Relaxed crystal structures

PbAl2O4 (Ama2), relaxed in r2SCAN:
{"group": "Ama2", "cell": {"a": 8.472, "b": 9.248, "c": 5.085}, "sites": [["Pb", "4b", 0.25, 0.0293, 0], ["Al", "8c", 0.0543, 0.1718, 0.4685], ["O", "4a", 0, 0, 0.3584], ["O", "4b", 0.25, 0.1857, 0.3506], ["O", "8c", 0.0552, 0.1911, 0.8123]]}

PbBe3O4 (Ama2), relaxed in r2SCAN:
{"group": "Ama2", "cell": {"a": 9.047, "b": 7.963, "c": 4.608}, "sites": [["Pb", "4b", 0.25, 0.6631, 0.985], ["Be", "4a", 0, 0, -0.0217], ["Be", "8c", 0.0701, 0.3341, -0.0191], ["O", "4a", 0, 0, 0.3116], ["O", "8c", 0.0065, 0.1665, 0.8098], ["O", "4b", 0.25, 0.3412, -0.0089]]}

PbPa2O6 (P-31m), relaxed in r2SCAN:
{"group": "P-31m", "cell": {"a": 6.037, "c": 4.893}, "sites": [["Pb", "1a", 0, 0, 0], ["Pa", "2d", "1/3", "2/3", 0.5], ["O", "6k", 0.3677, 0, 0.2852]]}

PbPa2O6 (Immm), relaxed in r2SCAN:
{"group": "Immm", "cell": {"a": 3.902, "b": 11.36, "c": 5.62}, "sites": [["Pb", "2a", 0, 0, 0], ["Pa", "4g", 0, 0.3348, 0], ["O", "4j", 0.5, 0, 0.2836], ["O", "8l", 0, 0.1792, 0.271]]}

PbSc2O4 (Pnma), relaxed in r2SCAN:
{"group": "Pnma", "cell": {"a": 9.815, "b": 3.192, "c": 11.424}, "sites": [["Pb", "4c", 0.7536, 0.25, 0.6429], ["Sc", "4c", 0.4199, 0.25, 0.1088], ["Sc", "4c", 0.4288, 0.25, 0.6128], ["O", "4c", 0.2063, 0.25, 0.1422], ["O", "4c", 0.1121, 0.25, 0.4811], ["O", "4c", 0.5234, 0.25, 0.7828], ["O", "4c", 0.4252, 0.25, 0.429]]}
